Relaxed structures from a DFT study of interstitial Cu at the 90° Shockley partial in Si (Fd-3m)

They can include metastable forms and reference structures, such as a clean host or a free molecule. Learned potentials proposed many of the starting structures, and made any amorphous part.

The defect in the dipole's cell (CuSi576, charge +1), relaxed in r2SCAN:
577
Lattice="18.8433 -18.9121 -0.0004 21.0148 18.9121 -0.0003 0 0 15.3992" pbc="T T T"
Si 16.424 -13.019 0.031
Si 23.079 -12.993 0.042
Si 18.648 -12.224 0.028
Si 25.251 -12.157 0.039
Si 11.919 -9.857 0.025
Si 7.474 -6.653 0.047
Si 9.705 -5.789 0.043
Si 26.247 9.063 0.005
Si 15.2 9.813 -0.001
Si 21.784 9.844 -0.001
Si 28.487 9.862 0.034
Si 21.758 12.204 0.032
Si 17.349 12.966 0.04
Si 23.972 12.995 0.041
Si 21.005 -16.155 0.086
Si 16.531 -15.384 0.05
Si 9.698 -3.372 0.063
Si 31.776 -2.876 0.137
Si 5.071 -2.749 0.098
Si 37.842 -0.426 0.057
Si 35.478 0.33 0.074
Si 35.304 2.73 0.08
Si 8.644 2.898 0.126
Si 30.618 3.433 0.139
Si 4.337 3.568 0.093
Si 30.669 5.832 0.072
Si 32.915 6.65 0.052
Si 15.175 12.142 0.057
Si 17.27 15.313 0.104
Si 23.877 15.353 0.076
Si 19.429 16.145 0.064
Si 4.742 -0.394 0.248
Si 2.484 0.401 0.167
Si 9.092 0.62 0.525
Si 31.173 -0.628 0.575
Si 11.36 0.628 1.423
Si 28.951 -0.643 1.539
Si 15.741 -0.4 1.698
Si 19.89 -3.55 1.843
Si 26.398 -3.612 1.846
Si 13.149 -3.477 1.823
Si 28.605 -2.932 1.839
Si 15.449 -2.746 1.825
Si 22.122 -2.743 1.845
Si 22.349 -0.39 1.81
Si 18.002 0.387 1.768
Si 24.579 0.42 1.799
Si 18.277 2.736 1.826
Si 11.77 2.911 1.786
Si 20.511 3.543 1.844
Si 13.985 3.594 1.808
Si 14.046 5.933 1.85
Si 21.934 -9.856 1.92
Si 15.286 -9.848 1.923
Si 28.515 -9.797 1.876
Si 17.518 -9.064 1.915
Si 24.13 -9.049 1.915
Si 30.731 -6.79 1.881
Si 17.553 -6.7 1.878
Si 24.148 -6.708 1.882
Si 13.084 -5.859 1.877
Si 19.786 -5.909 1.876
Si 26.352 -5.944 1.867
Si 24.923 2.761 1.866
Si 27.209 3.524 1.898
Si 20.624 5.901 1.876
Si 27.306 5.893 1.915
Si 16.255 6.691 1.875
Si 22.854 6.697 1.889
Si 9.682 6.8 1.865
Si 16.281 9.032 1.918
Si 22.896 9.059 1.92
Si 11.899 9.806 1.878
Si 18.478 9.835 1.919
Si 25.125 9.85 1.934
Si 17.668 -16.16 1.988
Si 19.872 -15.362 1.994
Si 13.075 -13.02 1.972
Si 19.769 -13.006 1.959
Si 15.304 -12.22 1.955
Si 21.969 -12.209 1.958
Si 10.807 -9.029 1.955
Si 10.827 -6.623 1.955
Si 32.909 -5.987 1.973
Si 6.32 -5.886 1.977
Si 32.847 -3.653 2.048
Si 6.251 -3.514 2.009
Si 34.979 -2.782 2.014
Si 8.471 -2.649 2.023
Si 1.361 -0.41 2.047
Si 38.929 0.386 2.006
Si 31.922 2.669 2.037
Si 5.438 2.769 2.026
Si 34.147 3.52 2.002
Si 7.565 3.663 2.038
Si 7.504 5.994 1.97
Si 29.564 6.654 1.988
Si 29.597 9.05 1.969
Si 18.448 12.187 1.959
Si 25.109 12.219 1.961
Si 20.639 12.998 1.956
Si 20.54 15.357 1.994
Si 22.735 16.149 2.001
Si 34.545 -0.444 2.116
Si 5.815 0.423 2.189
Si 8.092 -0.311 2.383
Si 32.275 0.329 2.377
Si 12.374 -0.306 3.419
Si 28.005 0.315 3.519
Si 14.667 0.403 3.599
Si 12.027 -2.648 3.74
Si 19.058 -0.406 3.714
Si 25.718 -0.4 3.655
Si 21.302 0.406 3.738
Si 14.989 2.748 3.727
Si 10.769 3.76 3.736
Si 18.632 -9.848 3.845
Si 25.22 -9.827 3.845
Si 14.164 -9.054 3.845
Si 20.847 -9.055 3.841
Si 27.417 -9.052 3.805
Si 14.195 -6.672 3.807
Si 20.878 -6.696 3.807
Si 27.42 -6.732 3.795
Si 29.64 -6.055 3.798
Si 16.45 -5.908 3.799
Si 23.092 -5.893 3.804
Si 29.642 -3.751 3.778
Si 16.547 -3.545 3.758
Si 23.19 -3.537 3.774
Si 18.808 -2.758 3.766
Si 25.409 -2.746 3.762
Si 28.371 2.662 3.778
Si 21.585 2.756 3.775
Si 17.213 3.529 3.755
Si 23.84 3.556 3.793
Si 17.319 5.884 3.794
Si 23.954 5.917 3.818
Si 10.774 6.065 3.779
Si 12.993 6.74 3.781
Si 19.533 6.687 3.804
Si 26.203 6.695 3.839
Si 19.572 9.044 3.837
Si 12.997 9.06 3.805
Si 15.195 9.83 3.841
Si 21.783 9.846 3.846
Si 20.998 -16.156 3.925
Si 16.543 -15.355 3.911
Si 16.448 -12.995 3.883
Si 23.076 -12.995 3.889
Si 18.664 -12.208 3.88
Si 25.249 -12.16 3.887
Si 11.924 -9.85 3.878
Si 7.475 -6.649 3.901
Si 9.707 -5.788 3.893
Si 9.7 -3.373 3.912
Si 5.073 -2.746 3.94
Si 35.344 2.753 3.924
Si 30.705 3.383 3.939
Si 4.332 3.565 3.937
Si 30.704 5.8 3.907
Si 32.936 6.663 3.895
Si 26.246 9.07 3.861
Si 28.486 9.868 3.892
Si 15.167 12.166 3.889
Si 21.759 12.207 3.874
Si 17.343 12.989 3.88
Si 23.971 12.999 3.886
Si 17.248 15.341 3.926
Si 23.88 15.359 3.919
Si 19.422 16.154 3.922
Si 31.77 -2.882 3.99
Si 37.927 -0.404 3.973
Si 2.466 0.398 3.975
Si 35.664 0.394 3.994
Si 8.644 2.899 3.975
Si 4.73 -0.393 4.072
Si 31.317 -0.605 4.413
Si 9.096 0.622 4.373
Si 11.36 0.629 5.273
Si 29.061 -0.613 5.352
Si 15.734 -0.4 5.555
Si 22.41 -0.39 5.643
Si 17.993 0.389 5.631
Si 24.673 0.404 5.608
Si 11.77 2.912 5.636
Si 28.517 -9.795 5.728
Si 30.738 -6.784 5.733
Si 17.558 -6.694 5.73
Si 24.164 -6.694 5.733
Si 13.084 -5.857 5.728
Si 19.792 -5.904 5.729
Si 26.37 -5.924 5.717
Si 26.432 -3.586 5.69
Si 13.147 -3.476 5.675
Si 19.898 -3.545 5.696
Si 28.647 -2.897 5.682
Si 15.447 -2.746 5.677
Si 22.134 -2.739 5.697
Si 18.271 2.737 5.681
Si 24.962 2.751 5.7
Si 20.504 3.544 5.699
Si 27.262 3.49 5.711
Si 13.983 3.598 5.66
Si 14.045 5.938 5.704
Si 20.621 5.901 5.727
Si 27.328 5.87 5.748
Si 16.254 6.695 5.72
Si 22.849 6.703 5.742
Si 9.681 6.801 5.716
Si 11.901 9.812 5.73
Si 17.7 -16.143 5.837
Si 19.895 -15.347 5.846
Si 13.088 -13.016 5.818
Si 19.786 -12.993 5.81
Si 15.316 -12.21 5.805
Si 21.983 -12.198 5.809
Si 15.293 -9.84 5.774
Si 21.946 -9.844 5.771
Si 17.525 -9.057 5.767
Si 10.811 -9.025 5.806
Si 24.142 -9.037 5.766
Si 10.826 -6.621 5.807
Si 32.919 -5.984 5.822
Si 6.318 -5.878 5.825
Si 34.176 3.525 5.843
Si 7.502 5.994 5.819
Si 29.588 6.632 5.821
Si 16.281 9.037 5.757
Si 29.605 9.038 5.813
Si 22.894 9.064 5.769
Si 18.478 9.84 5.762
Si 25.121 9.857 5.784
Si 18.452 12.192 5.792
Si 25.107 12.225 5.809
Si 20.647 12.993 5.802
Si 20.554 15.348 5.831
Si 22.746 16.149 5.847
Si 32.865 -3.651 5.894
Si 6.25 -3.508 5.856
Si 34.999 -2.771 5.858
Si 8.471 -2.648 5.87
Si 1.437 -0.402 5.904
Si 39.057 0.413 5.862
Si 31.959 2.65 5.887
Si 5.433 2.769 5.873
Si 7.561 3.663 5.886
Si 34.631 -0.422 5.959
Si 5.805 0.422 6.025
Si 8.085 -0.31 6.224
Si 32.357 0.314 6.269
Si 12.366 -0.306 7.271
Si 28.08 0.322 7.363
Si 25.778 -0.394 7.502
Si 14.657 0.402 7.45
Si 27.432 -6.719 7.646
Si 29.652 -6.037 7.65
Si 16.453 -5.904 7.65
Si 29.665 -3.73 7.631
Si 16.551 -3.542 7.609
Si 23.212 -3.527 7.623
Si 18.814 -2.755 7.616
Si 25.438 -2.735 7.612
Si 12.024 -2.649 7.591
Si 19.085 -0.405 7.558
Si 21.345 0.402 7.575
Si 14.986 2.746 7.577
Si 28.398 2.668 7.625
Si 21.599 2.754 7.617
Si 17.208 3.534 7.606
Si 23.856 3.548 7.625
Si 10.766 3.762 7.587
Si 17.315 5.89 7.643
Si 10.773 6.068 7.631
Si 12.99 6.749 7.634
Si 16.464 -12.983 7.731
Si 23.083 -12.987 7.741
Si 18.677 -12.197 7.73
Si 25.255 -12.152 7.739
Si 11.929 -9.848 7.728
Si 18.642 -9.838 7.696
Si 25.227 -9.818 7.696
Si 14.168 -9.049 7.695
Si 20.857 -9.046 7.692
Si 27.424 -9.04 7.656
Si 14.198 -6.668 7.658
Si 20.89 -6.688 7.658
Si 7.472 -6.647 7.745
Si 23.106 -5.883 7.655
Si 9.704 -5.787 7.743
Si 23.96 5.911 7.658
Si 19.531 6.689 7.652
Si 26.21 6.686 7.67
Si 32.949 6.666 7.741
Si 19.572 9.044 7.681
Si 12.995 9.073 7.661
Si 26.248 9.065 7.702
Si 15.202 9.822 7.686
Si 21.784 9.846 7.696
Si 28.486 9.869 7.729
Si 15.186 12.151 7.727
Si 21.762 12.204 7.723
Si 17.36 12.979 7.721
Si 23.974 12.999 7.738
Si 21.011 -16.149 7.779
Si 16.571 -15.34 7.759
Si 9.696 -3.37 7.763
Si 31.805 -2.892 7.848
Si 5.077 -2.745 7.792
Si 38.031 -0.399 7.789
Si 2.513 0.409 7.837
Si 35.811 0.421 7.768
Si 35.38 2.764 7.759
Si 8.639 2.901 7.825
Si 30.736 3.379 7.779
Si 4.342 3.572 7.79
Si 30.718 5.799 7.754
Si 17.282 15.329 7.753
Si 23.884 15.357 7.768
Si 19.451 16.15 7.758
Si 4.758 -0.389 7.931
Si 9.081 0.621 8.223
Si 31.407 -0.618 8.321
Si 11.349 0.627 9.123
Si 29.135 -0.588 9.222
Si 15.737 -0.4 9.398
Si 26.459 -3.57 9.544
Si 13.146 -3.476 9.525
Si 19.907 -3.542 9.544
Si 28.676 -2.861 9.534
Si 15.446 -2.746 9.525
Si 22.147 -2.735 9.544
Si 22.438 -0.388 9.493
Si 17.999 0.39 9.467
Si 24.715 0.402 9.458
Si 18.276 2.739 9.525
Si 24.962 2.753 9.543
Si 11.766 2.909 9.486
Si 20.511 3.545 9.542
Si 27.251 3.5 9.54
Si 13.98 3.594 9.508
Si 14.045 5.933 9.55
Si 15.298 -9.834 9.623
Si 21.951 -9.838 9.623
Si 28.522 -9.784 9.58
Si 17.529 -9.053 9.616
Si 24.148 -9.028 9.617
Si 17.562 -6.691 9.58
Si 24.177 -6.683 9.585
Si 30.743 -6.749 9.596
Si 13.083 -5.857 9.578
Si 19.797 -5.9 9.577
Si 26.385 -5.908 9.569
Si 20.623 5.903 9.574
Si 27.322 5.877 9.589
Si 16.252 6.696 9.572
Si 22.854 6.698 9.586
Si 29.575 6.653 9.646
Si 9.684 6.809 9.569
Si 16.281 9.039 9.61
Si 22.895 9.06 9.617
Si 11.9 9.837 9.588
Si 18.482 9.83 9.61
Si 25.124 9.85 9.631
Si 18.461 12.177 9.635
Si 17.708 -16.144 9.688
Si 19.901 -15.344 9.7
Si 13.105 -13.008 9.664
Si 19.788 -12.989 9.663
Si 15.327 -12.202 9.652
Si 21.986 -12.192 9.662
Si 10.809 -9.025 9.652
Si 10.825 -6.62 9.657
Si 32.947 -6.01 9.662
Si 6.318 -5.883 9.676
Si 32.925 -3.689 9.723
Si 6.248 -3.511 9.71
Si 35.047 -2.782 9.677
Si 8.467 -2.647 9.723
Si 34.827 -0.411 9.689
Si 39.1 0.416 9.704
Si 32.004 2.664 9.73
Si 5.437 2.772 9.728
Si 34.209 3.535 9.684
Si 7.565 3.667 9.739
Si 7.506 6 9.671
Si 29.6 9.051 9.652
Si 25.107 12.22 9.66
Si 20.653 12.988 9.651
Si 20.563 15.343 9.677
Si 22.753 16.149 9.698
Si 1.467 -0.399 9.753
Si 5.804 0.425 9.893
Si 32.627 0.364 10.036
Si 8.083 -0.31 10.085
Si 12.368 -0.306 11.118
Si 28.145 0.341 11.243
Si 14.662 0.402 11.296
Si 12.024 -2.648 11.44
Si 19.076 -0.405 11.397
Si 25.816 -0.395 11.365
Si 21.33 0.404 11.405
Si 14.989 2.746 11.424
Si 10.768 3.76 11.437
Si 18.637 -9.844 11.546
Si 25.241 -9.8 11.546
Si 14.164 -9.054 11.543
Si 20.853 -9.047 11.542
Si 27.441 -9.008 11.507
Si 14.196 -6.672 11.508
Si 20.888 -6.689 11.507
Si 27.464 -6.675 11.5
Si 16.45 -5.908 11.498
Si 23.106 -5.881 11.504
Si 29.681 -5.936 11.512
Si 29.717 -3.591 11.509
Si 16.549 -3.544 11.456
Si 23.217 -3.525 11.473
Si 18.81 -2.756 11.46
Si 25.448 -2.732 11.464
Si 28.37 2.696 11.46
Si 21.598 2.755 11.463
Si 30.678 3.437 11.55
Si 17.211 3.533 11.452
Si 23.856 3.548 11.471
Si 17.318 5.889 11.492
Si 23.959 5.91 11.507
Si 10.774 6.065 11.479
Si 12.993 6.741 11.479
Si 19.533 6.69 11.503
Si 26.211 6.683 11.52
Si 19.572 9.047 11.537
Si 12.999 9.062 11.502
Si 15.201 9.822 11.544
Si 21.785 9.844 11.546
Si 21.011 -16.15 11.634
Si 16.569 -15.35 11.613
Si 16.453 -12.994 11.583
Si 23.088 -12.981 11.592
Si 18.669 -12.203 11.584
Si 25.261 -12.14 11.59
Si 11.926 -9.849 11.577
Si 7.472 -6.651 11.597
Si 9.704 -5.787 11.593
Si 9.695 -3.371 11.613
Si 5.072 -2.747 11.647
Si 38.089 -0.41 11.63
Si 35.892 0.391 11.584
Si 35.384 2.726 11.602
Si 4.343 3.575 11.643
Si 30.695 5.836 11.575
Si 32.933 6.662 11.575
Si 26.248 9.062 11.553
Si 28.486 9.864 11.58
Si 15.182 12.154 11.594
Si 21.76 12.202 11.577
Si 17.369 12.953 11.564
Si 23.972 12.997 11.59
Si 17.297 15.293 11.583
Si 23.879 15.356 11.624
Si 19.46 16.137 11.608
Si 31.927 -2.883 11.676
Si 2.485 0.403 11.715
Si 8.642 2.899 11.677
Si 4.741 -0.392 11.796
Si 9.087 0.621 12.077
Si 32.451 -0.638 12.177
Si 11.356 0.628 12.973
Si 15.739 -0.4 13.246
Si 34.65 -0.63 13.259
Si 22.402 -0.391 13.323
Si 28.896 -0.435 13.314
Si 18 0.389 13.314
Si 24.664 0.403 13.284
Si 11.77 2.91 13.335
Si 28.517 -9.795 13.425
Si 30.733 -6.783 13.427
Si 17.547 -6.71 13.428
Si 24.177 -6.677 13.433
Si 13.082 -5.858 13.427
Si 19.783 -5.913 13.424
Si 26.387 -5.89 13.421
Si 19.894 -3.552 13.388
Si 13.147 -3.476 13.373
Si 26.471 -3.543 13.403
Si 28.69 -2.794 13.433
Si 15.447 -2.746 13.373
Si 22.131 -2.742 13.387
Si 18.276 2.738 13.374
Si 24.952 2.75 13.394
Si 20.511 3.544 13.39
Si 27.245 3.498 13.406
Si 13.984 3.594 13.358
Si 14.047 5.933 13.399
Si 20.624 5.902 13.425
Si 27.318 5.875 13.445
Si 16.255 6.694 13.423
Si 22.854 6.698 13.436
Si 9.681 6.801 13.414
Si 11.897 9.812 13.423
Si 17.699 -16.153 13.541
Si 13.016 -13.066 13.516
Si 19.784 -12.995 13.512
Si 15.274 -12.264 13.5
Si 21.983 -12.195 13.511
Si 15.266 -9.874 13.472
Si 21.95 -9.839 13.471
Si 17.506 -9.081 13.465
Si 10.807 -9.027 13.503
Si 24.148 -9.024 13.466
Si 10.825 -6.622 13.506
Si 32.924 -6.028 13.54
Si 6.318 -5.884 13.527
Si 35.056 -2.917 13.539
Si 34.124 3.433 13.508
Si 7.503 5.995 13.52
Si 29.575 6.639 13.509
Si 16.281 9.036 13.464
Si 29.599 9.041 13.507
Si 22.895 9.061 13.469
Si 18.479 9.837 13.468
Si 25.124 9.849 13.481
Si 18.452 12.189 13.503
Si 25.107 12.219 13.511
Si 20.647 12.987 13.508
Si 20.55 15.34 13.539
Si 19.895 -15.35 13.552
Si 32.886 -3.708 13.62
Si 6.248 -3.513 13.561
Si 8.468 -2.648 13.574
Si 1.421 -0.408 13.64
Si 39.027 0.402 13.602
Si 31.661 2.672 13.58
Si 5.436 2.769 13.579
Si 7.563 3.663 13.589
Si 22.741 16.145 13.557
Si 5.805 0.422 13.746
Si 31.091 0.333 13.797
Si 8.085 -0.311 13.935
Cu 33.498 1.201 14.235
Si 12.373 -0.306 14.968
Si 14.665 0.402 15.146
Si 19.074 -0.407 15.246
Si 27.802 0.373 15.202
Si 27.422 -6.728 15.344
Si 29.641 -6.054 15.345
Si 16.447 -5.911 15.347
Si 29.652 -3.748 15.343
Si 16.548 -3.546 15.304
Si 23.183 -3.544 15.32
Si 18.81 -2.758 15.309
Si 25.399 -2.751 15.316
Si 12.026 -2.648 15.29
Si 25.589 -0.397 15.264
Si 21.328 0.403 15.258
Si 14.99 2.746 15.275
Si 21.594 2.754 15.314
Si 17.213 3.532 15.303
Si 23.851 3.549 15.324
Si 10.769 3.76 15.285
Si 17.319 5.887 15.343
Si 10.774 6.065 15.327
Si 12.992 6.741 15.328
Si 18.623 -9.861 15.394
Si 25.222 -9.823 15.394
Si 14.159 -9.06 15.394
Si 20.84 -9.062 15.389
Si 27.419 -9.048 15.353
Si 14.193 -6.676 15.355
Si 20.873 -6.704 15.354
Si 23.087 -5.898 15.352
Si 28.292 2.697 15.376
Si 23.958 5.911 15.359
Si 19.533 6.689 15.354
Si 26.209 6.685 15.376
Si 19.571 9.046 15.389
Si 12.996 9.062 15.351
